Relaxed surfaces of Zr3CeO8 (I-42m)

Miller indices refer to the conventional cell with roughly a = 5.2 Å, c = 10.6 Å. A slab's termination, or an adsorbate's site, needn't be the most stable one. Unless it was free, the lattice is the bulk crystal's, which may come from another functional.

A (112) slab (4 Ce, 32 O and 12 Zr atoms), relaxed in r2SCAN with the first 21 atoms held:
48
Lattice="6.4461 0 0 0 7.3289 0 0 0 26.5114" pbc="T T F"
O 4.683 0 11.098
O 4.626 3.664 11.181
Zr 2.28 0 11.726
Zr 5.503 1.832 11.726
Ce 2.28 3.664 11.726
Zr 5.503 5.497 11.726
O 3.197 1.72 12.36
O 3.197 5.609 12.36
O 0.385 0 12.506
O 0.257 3.664 12.692
O 5.31 1.782 13.819
O 5.31 5.547 13.819
O 2.6 3.664 14.113
O 2.542 0 14.196
Ce 0.197 0 14.74
Zr 3.42 1.832 14.74
Zr 0.197 3.664 14.74
Zr 3.42 5.497 14.74
O 1.114 1.945 15.374
O 1.114 5.384 15.374
O 4.748 3.664 15.521
O 3.082 1.826 7.88
O 3.082 5.503 7.88
O 0.318 0 8.09
O 0.292 3.664 8.091
Ce 4.312 0 8.63
Zr 1.195 1.846 8.743
Zr 1.195 5.483 8.743
Zr 4.385 3.664 8.874
O 5.268 1.918 9.405
O 5.268 5.411 9.405
O 2.47 3.664 9.552
O 2.367 0 9.69
O 0.966 1.877 10.812
O 0.966 5.452 10.812
O 4.604 0 15.703
O 3.248 1.877 16.816
O 3.248 5.452 16.816
O 0.625 0 16.984
O 0.369 3.664 17.098
Zr 1.314 1.86 17.602
Zr 1.314 5.469 17.602
Zr 4.431 0 17.763
Ce 4.484 3.664 17.804
O 5.561 1.677 18.345
O 5.561 5.652 18.345
O 2.604 0 18.576
O 2.402 3.664 18.582

A (217) slab (9 Ce, 72 O and 27 Zr atoms), relaxed in r2SCAN with the first 48 atoms held:
108
Lattice="9.7604 0 0 -1.3758 11.506 0 0 0 28.5194" pbc="T T F"
Ce 2.881 0.345 11.85
O 4.133 7.021 11.852
O -0.561 10.984 11.926
O 8.341 8.535 12.071
Zr 6.386 7.766 12.167
O 5.1 1.177 12.281
O 9.369 2.907 12.444
O 2.842 10.152 12.447
Zr 1.506 3.681 12.484
O 8.303 0.458 12.722
Zr 5.01 11.103 12.801
O 3.8 4.555 12.863
O 2.757 2.188 13.12
Ce 0.13 7.018 13.118
O 7.824 6.151 13.195
O 6.965 3.702 13.339
Zr 5.01 2.933 13.435
O 2.348 7.851 13.549
O 1.466 5.319 13.715
O 6.617 9.58 13.712
Zr 8.515 10.355 13.752
O 5.552 7.131 13.99
Zr 3.634 6.27 14.07
O 1.048 11.228 14.131
Ce 8.515 2.185 14.387
O 0.006 8.861 14.388
O 6.448 1.319 14.463
O 4.214 10.376 14.607
Zr 2.259 9.606 14.704
O 0.972 3.018 14.818
O 0.09 0.487 14.983
O 5.242 4.747 14.98
Zr 7.139 5.522 15.021
Zr 2.259 1.437 15.338
O 4.176 2.298 15.259
O -0.328 6.396 15.399
O 8.39 4.029 15.657
O 3.697 7.992 15.731
Ce 5.763 8.858 15.655
O 2.838 5.543 15.875
Zr 0.883 4.774 15.972
O 7.981 9.691 16.086
O 2.49 11.421 16.248
Zr 5.763 0.689 16.289
O 7.099 7.16 16.252
O 1.424 8.971 16.527
Zr -0.493 8.11 16.606
O 8.057 1.563 16.668
O 2.55 1.274 7.791
O 5.658 0.58 8.423
O 1.168 4.443 8.418
Zr 2.335 11.412 8.595
Zr 2.302 2.902 9.021
O 4.229 3.602 9.027
O -0.198 7.614 9.003
O 3.592 9.586 9.368
Ce 5.753 10.111 9.364
Zr 0.935 6.065 9.611
O 7.859 11.013 9.623
O 2.813 6.814 9.652
O 6.998 8.554 9.863
O 1.081 10.401 9.853
O 3.803 1.256 10.07
Zr 5.817 1.897 10.062
Zr -0.67 9.147 10.219
O 7.838 2.705 10.253
Ce 4.319 5.238 10.53
O 1.23 1.92 10.59
O 6.922 0.316 10.714
O 2.263 4.367 10.748
Zr 9.124 1.076 10.934
O 6.509 5.996 10.986
Zr 2.98 8.519 11.051
O -0.203 5.355 11.24
O 0.999 7.989 11.239
O 5.613 3.537 11.284
Zr 7.691 4.406 11.569
O 5.163 9.376 11.566
Ce 4.386 4.013 16.902
O 5.679 10.709 16.984
O 1.364 0.707 17.148
O 2.378 3.135 17.113
O 6.54 4.846 17.141
O 5.807 2.397 17.472
Zr 3.012 7.389 17.535
Zr 7.807 11.474 17.462
Zr 7.842 3.32 17.738
O 0.014 4.083 17.719
O 5.26 8.214 17.721
O 1.161 6.533 17.752
O 4.342 5.895 18.247
O 8.388 7.32 18.344
Ce 1.677 10.819 18.311
Zr 6.394 6.518 18.372
O -0.363 9.736 18.417
O 3.842 11.384 18.596
O 9.201 1.703 18.829
Zr 1.302 2.417 18.798
O 3.056 8.896 18.886
Zr 5.059 9.862 18.868
O 6.997 10.481 19.205
O 7.726 4.868 19.327
O 2.483 0.964 19.518
Ce 0.016 5.647 19.582
Zr 8.25 8.729 19.807
O 6.413 7.913 19.96
O 1.232 3.996 20.062
O -0.314 7.497 20.755

A (101) slab (3 Ce, 24 O and 9 Zr atoms), relaxed in r2SCAN with the first 14 atoms held:
36
Lattice="5.1823 0 0 -2.5912 5.9024 0 0 0 29.2233" pbc="T T F"
O 3.966 0.468 12.121
O 1.331 0.871 12.446
Ce 0 4.765 12.867
O 3.922 2.756 13.288
O 1.375 3.159 13.613
Zr 0 1.245 14.031
O -1.375 5.163 14.592
O 1.26 5.667 14.71
Zr 2.591 3.627 15.195
O 1.26 1.587 15.68
O 3.807 2.092 15.798
Zr 2.591 0.107 16.359
O 1.375 4.096 16.777
O -1.26 4.499 17.102
O 0.732 2.672 7.808
Ce 2.137 1.099 8.349
O -1.468 5.08 8.683
O 1.015 5.438 9.024
Zr -0.091 3.602 9.387
O 3.511 2.164 9.783
O 0.974 1.478 10.072
Zr 2.455 5.676 10.44
O 1.247 3.849 11.009
O -1.41 4.295 11.182
Zr 2.58 2.338 11.72
Ce 0.036 2.517 17.509
O 3.929 0.544 17.973
O 1.418 0.9 18.255
Zr 2.748 5.123 18.787
O 1.732 3.313 19.121
O -0.82 2.512 19.734
Zr 2.687 1.144 19.942
O -0.955 5.167 20.192
O 1.493 5.537 20.51
Zr 0.584 3.651 20.683
O 1.706 2.127 21.401

A (213) slab (6 Ce, 48 O and 18 Zr atoms), relaxed in r2SCAN with the first 30 atoms held:
72
Lattice="6.4461 0 0 2.0831 11.3992 0 0 0 27.832" pbc="T T F"
Zr 3.223 1.767 11.707
O 2.346 3.678 11.667
O 5.113 5.496 11.775
O 6.634 11.193 11.976
Ce 6.446 3.534 12.192
O 0.917 1.491 12.289
O 2.403 7.234 12.555
Zr 3.223 5.301 12.677
O 5.113 9.127 12.771
O 4.423 3.278 13.124
Zr 6.446 7.068 13.161
O 7.364 5.242 13.318
Zr 3.223 8.835 13.646
O 2.346 10.746 13.605
O 3.03 1.165 13.713
O 4.551 6.861 13.914
Ce 6.446 10.602 14.13
O 7.364 8.559 14.227
O 6.766 2.903 14.494
Zr 1.14 0.97 14.615
O 3.03 4.796 14.709
Zr 4.363 2.737 15.099
O 4.423 10.346 15.062
O 5.28 0.911 15.256
O 6.709 6.415 15.543
Zr 1.14 4.504 15.584
O 3.03 8.232 15.652
O 2.468 2.53 15.852
Ce 4.363 6.271 16.068
O 5.28 4.227 16.165
O 4.205 1.657 7.608
O 0.943 3.066 7.939
Ce 2.196 1.242 8.273
O 4.472 4.62 8.664
Zr 5.422 2.708 8.8
O 7.308 6.331 8.956
O 0.202 0.837 9.175
Zr 2.032 4.476 9.401
O 2.917 2.623 9.631
O 4.504 8.05 9.591
Zr 5.349 6.098 9.803
O 7.25 9.792 9.891
O 6.614 4.187 10.112
Ce 2.065 7.933 10.193
O 2.588 0.125 10.304
O 3.023 5.907 10.429
O 5.108 2.065 10.802
Zr 5.368 9.568 10.775
Zr 6.371 0.012 11.034
O 6.525 7.615 11.192
O 3.053 9.63 11.307
O 6.687 9.916 16.404
O 0.981 0.523 16.628
Zr 7.683 8.095 16.672
O 2.412 5.964 17.018
Zr 4.273 9.913 17.071
O 4.481 2.042 17.286
Zr 5.503 0.155 17.377
O 0.943 3.898 17.619
O 5.018 8.084 17.646
O 2.359 9.789 17.791
Ce 2.196 1.986 18.049
O 4.979 5.498 18.121
O 5.325 11.312 18.143
Zr 5.423 3.478 18.282
O 7.438 7.406 18.555
O 6.46 1.674 18.807
O 3.334 3.659 19.055
Zr 2.196 5.61 19.065
Zr 5.53 6.824 19.357
O 6.84 5.38 20.011
O 3.601 6.627 20.041

A (213) slab (6 Ce, 48 O and 18 Zr atoms), relaxed in r2SCAN with the first 27 atoms held:
72
Lattice="6.4461 0 0 2.0831 11.3992 0 0 0 26.9431" pbc="T T F"
Ce 6.446 10.602 11.303
O 7.364 8.559 11.4
O 6.766 2.903 11.667
Zr 1.14 0.97 11.788
O 3.03 4.796 11.882
O 4.423 10.346 12.235
Zr 4.363 2.737 12.272
O 5.28 0.911 12.429
O 6.709 6.415 12.716
Zr 1.14 4.504 12.757
O 3.03 8.232 12.824
O 2.468 2.53 13.025
Ce 4.363 6.271 13.241
O 5.28 4.227 13.338
O 6.766 9.971 13.605
Zr 7.586 8.038 13.726
O 0.947 0.465 13.82
O 2.34 6.015 14.173
Zr 4.363 9.805 14.21
O 5.28 7.979 14.367
Zr 5.503 0.172 14.695
O 4.626 2.083 14.654
O 0.947 3.901 14.763
O 2.468 9.598 14.963
Ce 2.28 1.939 15.18
O 5.28 11.295 15.277
O 4.683 5.639 15.543
O 2.294 0.372 7.83
O 5.241 1.884 8.19
O 6.148 7.976 8.162
Zr 5.121 9.701 8.234
O 3.081 9.59 8.395
Zr 0.196 0.045 8.661
O 2.423 3.706 8.686
Zr 3.28 1.852 8.918
O 6.709 10.85 8.929
O 5.122 5.463 8.982
Ce 6.409 3.583 9.321
O 0.992 1.593 9.648
O 2.255 7.117 9.646
Zr 3.245 5.285 9.887
Zr 6.348 7.071 9.934
O 5.004 9.181 10.11
O 4.417 3.301 10.313
O 7.308 5.206 10.424
O 2.359 10.773 10.656
Zr 3.047 8.606 10.771
O 3.125 1.121 10.857
O 4.471 6.893 11.002
Zr 5.571 3.717 15.71
O 7.394 7.446 15.864
Zr 2.421 5.59 16.148
O 6.633 1.778 16.157
O 3.227 3.634 16.427
O 4.509 9.196 16.556
O 7.411 11.045 16.672
O 7.089 4.894 16.924
Zr 5.457 7.337 16.858
O 3.269 7.048 17.24
Ce 2.19 9.053 17.173
O 2.507 1.27 17.279
Zr 5.49 10.768 17.448
O 5.3 3.266 17.922
O 6.559 9.01 17.987
Zr 6.44 1.117 18.092
O 3.16 10.747 18.286
Zr 3.291 2.762 18.362
O 5.798 6.406 18.592
O 4.508 0.92 18.837
O 2.555 4.567 18.948
Ce 6.858 4.603 18.997
O 1.156 2.399 19.171

A (215) slab (7 Ce, 56 O and 21 Zr atoms), relaxed in r2SCAN with the first 31 atoms held:
84
Lattice="9.7604 0 0 -2.8815 9.3254 0 0 0 26.2173" pbc="T T F"
Zr 0.753 8.084 11.321
O -1.5 8.893 11.338
O -0.561 2.529 11.353
O 6.927 1.31 11.68
O 5.175 4.122 11.702
Zr 2.881 5.074 11.713
O 0.984 5.798 11.991
Zr 5.01 2.064 12.104
O 2.842 3.076 12.168
O -1.419 4.706 12.484
O 6.475 7.443 12.549
Ce 4.257 8.379 12.495
Zr 6.386 5.369 12.886
O 4.133 6.178 12.902
O 2.191 9.139 12.918
O -0.081 7.92 13.245
O 1.048 1.407 13.267
Zr 8.515 2.359 13.277
O 6.617 3.083 13.556
O 8.475 0.361 13.733
Zr -1.999 8.674 13.669
O 4.214 1.991 14.049
O 2.348 4.728 14.114
Ce 0.13 5.664 14.06
Zr 2.259 2.654 14.451
O 0.006 3.463 14.467
O -1.936 6.424 14.483
O 5.552 5.205 14.81
O 3.8 8.017 14.831
Zr 1.506 8.969 14.842
O 2.49 0.367 15.121
O 0.539 4.875 7.682
Ce 0.268 6.98 7.737
O 4.403 3.505 7.836
O 2.576 6.414 7.822
O -1.708 7.715 8.07
O 1.29 8.805 8.291
Zr 2.37 4.317 8.405
O 6.588 0.469 8.489
O 5.442 6.848 8.623
Zr 4.379 1.463 8.715
O 2.479 2.168 8.8
Zr 3.634 7.769 8.938
O 7.936 3.584 9.335
Ce 5.759 4.617 9.272
O -0.072 0.782 9.393
Zr 7.004 7.938 9.745
Zr 7.799 1.501 9.832
O 3.631 5.171 9.829
O 5.617 2.434 9.915
O -0.09 6.765 9.955
O 1.295 4.082 10.144
O 5.073 8.595 10.406
O 7.158 5.881 10.48
Zr -0.67 4.764 10.57
O 3.829 0.795 10.763
Ce 1.466 1.734 10.794
O 2.656 7.556 10.754
Zr 3.679 6.003 15.34
O 1.425 7.032 15.478
O 7.863 1.957 15.665
Ce 5.778 3.039 15.701
O 6.986 8.58 15.703
O 3.665 3.694 15.918
O 5.406 0.765 16.144
O -0.25 5.225 16.221
Zr 5.007 9.153 16.332
O 1.476 2.546 16.387
Zr 7.097 6.303 16.37
Zr -0.563 3.159 16.645
O 5.24 7.003 16.732
O 7.299 4.257 16.848
O 2.824 5.678 17.226
Ce 1.537 0.167 17.287
O 9.382 1.14 17.527
Zr 0.871 6.306 17.451
O -1.33 7.201 17.604
Zr 2.776 3.479 17.711
O 4.946 2.749 17.941
O 1.05 8.372 17.883
O 6.885 0.047 18.084
Zr 5.037 0.727 18.127
O 0.934 4.317 18.3
O 2.804 1.499 18.454

A (001) slab (2 Ce, 16 O and 6 Zr atoms), relaxed in r2SCAN with the first 8 atoms held:
24
Lattice="5.1823 0 0 0 5.1823 0 0 0 25.6815" pbc="T T F"
Ce 0 0 11.473
Zr 2.591 2.591 11.473
O 3.807 1.375 12.588
O 1.375 3.807 12.588
O 1.26 1.26 13.093
O 3.922 3.922 13.093
Zr 2.591 0 14.125
Zr 0 2.591 14.125
O 1.298 1.298 7.854
O 3.884 3.884 7.854
Zr 2.591 0 8.766
Zr 0 2.591 8.766
O 3.929 1.253 9.665
O 1.253 3.929 9.665
O 1.373 1.373 10.432
O 3.81 3.81 10.432
O 3.933 1.249 15.105
O 1.249 3.933 15.105
O 1.307 1.307 15.763
O 3.876 3.876 15.763
Zr 0 0 16.628
Ce 2.591 2.591 16.967
O 4.006 1.176 17.766
O 1.176 4.006 17.766

A (111) slab (6 Ce, 48 O and 18 Zr atoms), relaxed in r2SCAN with the first 28 atoms held:
72
Lattice="7.3289 0 0 -3.6644 11.2216 0 0 0 25.8536" pbc="T T F"
O -1.945 6.067 11.136
O 1.945 6.067 11.136
O 0 0.916 11.349
O 3.664 0.949 11.254
Zr 1.832 1.908 11.638
Zr 5.497 1.908 11.638
O 3.664 3.397 12.033
O -1.883 8.494 11.975
O 1.883 8.494 11.975
O 0 3.323 12.246
Zr 0 10.025 12.504
Ce 3.664 10.025 12.504
O -1.72 11.079 12.868
O 1.72 11.079 12.868
O 0 5.962 12.985
O 3.664 5.929 13.081
Zr -1.832 6.92 13.37
Zr 1.832 6.92 13.37
O 1.883 2.285 13.707
O 5.446 2.285 13.707
O 0 8.409 13.765
O 3.664 8.336 13.978
Zr 0 3.816 14.236
Ce 3.664 3.816 14.236
O 1.72 4.87 14.6
O 5.609 4.87 14.6
O 3.664 10.974 14.717
O 0 10.941 14.813
O 0 1.55 7.713
O 3.664 1.767 7.736
Zr 1.78 2.81 8.404
Zr 5.549 2.81 8.404
O 0 4.011 8.399
O -1.94 9.814 8.575
O 1.94 9.814 8.575
O 3.664 4.152 8.658
Ce 0 11.095 8.967
Zr 3.664 11.107 9.015
O 1.756 1.096 9.504
O 5.573 1.096 9.504
O 3.664 7.126 9.467
O 0 7.186 9.547
Zr -1.9 8.139 9.963
Zr 1.9 8.139 9.963
O 1.787 3.531 10.278
O 5.542 3.531 10.278
O 3.664 9.522 10.39
O 0 9.554 10.495
Zr 3.664 4.965 10.556
Ce 0 5.075 10.645
Zr 1.816 0.691 15.223
Zr 5.513 0.691 15.223
O -1.776 7.327 15.409
O 1.776 7.327 15.409
O 0 2.15 15.516
O 3.664 2.114 15.65
Zr 3.664 8.696 15.974
Ce 0 8.815 15.995
O 3.664 4.649 16.345
O -1.963 9.848 16.326
O 1.963 9.848 16.326
O 0 4.556 16.408
Zr -1.769 5.712 16.718
Zr 1.769 5.712 16.718
O 3.664 7.04 17.213
O 1.844 1.453 17.258
O 5.485 1.453 17.258
O 0 6.864 17.346
Zr 3.664 2.902 17.469
Ce 0 2.679 17.629
O 1.957 4.002 18.088
O 5.372 4.002 18.088
